Relaxed surfaces of LaMgPd (P-62m)

Miller indices refer to the conventional cell with roughly a = 7.7 Å, c = 4.1 Å. A slab's termination, or an adsorbate's site, needn't be the most stable one. Unless it was free, the lattice is the bulk crystal's, which may come from another functional.

A (10-10) slab with La2 beyond the crystal's formula (La8Mg6Pd6), relaxed in r2SCAN+rVV10:
20
Lattice="4.1316 0 0 0 7.7216 0 0 0 30.1075" pbc="T T F"
La 2.066 6.265 8.022
La 2.066 2.249 8.949
Pd 0 0.025 9.481
Mg 0 4.781 10.168
Pd 2.066 3.812 11.635
Mg 0 2.035 11.682
La 2.066 7.088 11.732
Mg 0 4.702 13.26
Pd 0 7.69 13.962
La 2.066 2.198 14.5
La 2.066 6.059 15.608
Pd 0 3.829 16.145
Mg 0 0.842 16.848
La 2.066 3.227 18.376
Mg 0 5.896 18.426
Pd 2.066 7.673 18.472
Mg 0 0.921 19.939
Pd 0 3.886 20.627
La 2.066 6.11 21.159
La 2.066 2.404 22.085

A (10-10) slab with La2Mg2 beyond the crystal's formula (La14Mg14Pd12), relaxed in r2SCAN+rVV10:
40
Lattice="7.7216 0 0 0 8.2632 0 0 0 30.1075" pbc="T T F"
La 6.247 2.066 8.086
Mg 6.325 6.197 8.296
La 2.122 6.197 8.911
La 2.228 2.066 8.993
Pd 0.026 4.14 9.517
Pd 0.026 8.255 9.517
Mg 4.777 4.256 10.116
Mg 4.777 8.138 10.116
Pd 3.88 2.066 11.545
Mg 2.044 0.025 11.672
La 7.084 2.066 11.746
Mg 2.044 4.107 11.672
Pd 3.755 6.197 11.728
La 7.114 6.197 11.755
Mg 4.712 0.014 13.238
Mg 4.712 4.117 13.238
Pd 7.699 0.006 13.962
Pd 7.699 4.125 13.962
La 2.228 2.066 14.502
La 2.194 6.197 14.519
La 6.089 2.066 15.605
La 6.055 6.197 15.588
Pd 3.838 0.006 16.146
Pd 3.838 4.125 16.146
Mg 0.851 0.014 16.87
Mg 0.851 4.117 16.87
Mg 5.905 0.025 18.436
La 3.223 2.066 18.362
Mg 5.905 4.107 18.436
La 3.254 6.197 18.352
Pd 7.616 6.197 18.379
Pd 0.019 2.066 18.563
Mg 0.916 4.256 19.992
Mg 0.916 8.138 19.992
Pd 3.887 4.14 20.591
Pd 3.887 8.255 20.591
La 6.088 2.066 21.115
La 5.983 6.197 21.196
Mg 2.464 6.197 21.811
La 2.387 2.066 22.022

A (10-10) slab with La4Pd2 beyond the crystal's formula (La16Mg12Pd14), relaxed in r2SCAN+rVV10:
42
Lattice="7.7216 0 0 0 8.2632 0 0 0 31.2432" pbc="T T F"
Pd 4.064 0 8.188
La 6.18 1.986 8.527
La 6.18 6.277 8.527
La 2.242 2.026 9.464
La 2.242 6.237 9.464
Pd 7.69 4.132 10.001
Pd 0.038 0 10.121
Mg 4.775 4.132 10.719
Mg 4.752 0 10.782
Pd 3.821 2.082 12.244
Mg 2.036 4.132 12.214
Pd 3.821 6.181 12.244
Mg 2.039 0 12.261
La 7.088 2.069 12.288
La 7.088 6.194 12.288
Mg 4.714 0 13.845
Mg 4.719 4.132 13.835
Pd 7.685 0 14.516
Pd 7.694 4.132 14.515
La 2.201 2.072 15.064
La 2.201 6.191 15.064
La 6.062 2.072 16.179
La 6.062 6.191 16.179
Pd 3.824 0 16.727
Pd 3.833 4.132 16.729
Mg 0.853 0 17.398
Mg 0.858 4.132 17.408
Mg 5.9 0 18.982
La 3.227 2.069 18.955
Pd 7.682 2.082 18.999
Mg 5.896 4.132 19.029
La 3.227 6.194 18.955
Pd 7.682 6.181 18.999
Mg 0.891 0 20.461
Mg 0.914 4.132 20.525
Pd 3.898 0 21.122
Pd 3.829 4.132 21.242
La 6.103 2.026 21.779
La 6.103 6.237 21.779
La 2.319 1.986 22.716
La 2.319 6.277 22.716
Pd 0.203 0 23.055

A (10-10) slab with Mg2 beyond the crystal's formula (La6Mg8Pd6), relaxed in r2SCAN+rVV10:
20
Lattice="4.1316 0 0 0 7.7216 0 0 0 30.1075" pbc="T T F"
Mg 2.066 6.31 8.385
La 2.066 2.096 9.001
Pd 0 0.01 9.579
Mg 0 4.794 10.084
Pd 2.066 3.799 11.628
Mg 0 2.044 11.681
La 2.066 7.111 11.775
Mg 0 4.725 13.226
Pd 0 -0.001 13.982
La 2.066 2.241 14.509
La 2.066 6.102 15.599
Pd 0 3.86 16.125
Mg 0 0.864 16.882
La 2.066 3.25 18.333
Mg 0 5.905 18.427
Pd 2.066 7.66 18.479
Mg 0 0.934 20.024
Pd 0 3.871 20.528
La 2.066 5.957 21.106
Mg 2.066 2.449 21.722

A (10-10) slab with La2Pd2 beyond the crystal's formula (La8Mg6Pd8), relaxed in r2SCAN+rVV10:
22
Lattice="4.1316 0 0 0 7.7216 0 0 0 31.2432" pbc="T T F"
Pd 0 4.019 8.197
La 2.066 6.08 8.432
La 2.066 2.224 9.439
Pd 0 7.69 10.1
Mg 0 4.756 10.753
Mg 0 2.048 12.243
Pd 2.066 3.838 12.283
La 2.066 7.097 12.276
Mg 0 4.747 13.85
Pd 0 7.701 14.504
La 2.066 2.229 15.07
La 2.066 6.09 16.174
Pd 0 3.84 16.739
Mg 0 0.887 17.393
La 2.066 3.236 18.967
Mg 0 5.909 19
Pd 2.066 7.699 18.96
Mg 0 0.895 20.49
Pd 0 3.829 21.143
La 2.066 6.085 21.805
La 2.066 2.219 22.811
Pd 0 0.159 23.046

A (10-10) slab with Mg2 beyond the crystal's formula (La4Mg6Pd4), relaxed in r2SCAN+rVV10:
14
Lattice="4.1316 0 0 0 7.7216 0 0 0 25.4467" pbc="T T F"
Mg 0 4.587 7.835
Mg 0 2.121 9.424
Pd 2.066 3.938 9.446
La 2.066 7.022 9.45
Mg 0 4.809 10.999
Pd 0 0.01 11.459
La 2.066 2.295 12.184
La 2.066 6.156 13.262
Pd 0 3.871 13.987
Mg 0 0.948 14.447
Pd 2.066 0.078 16.001
La 2.066 3.161 15.997
Mg 0 5.982 16.022
Mg 0 0.726 17.612
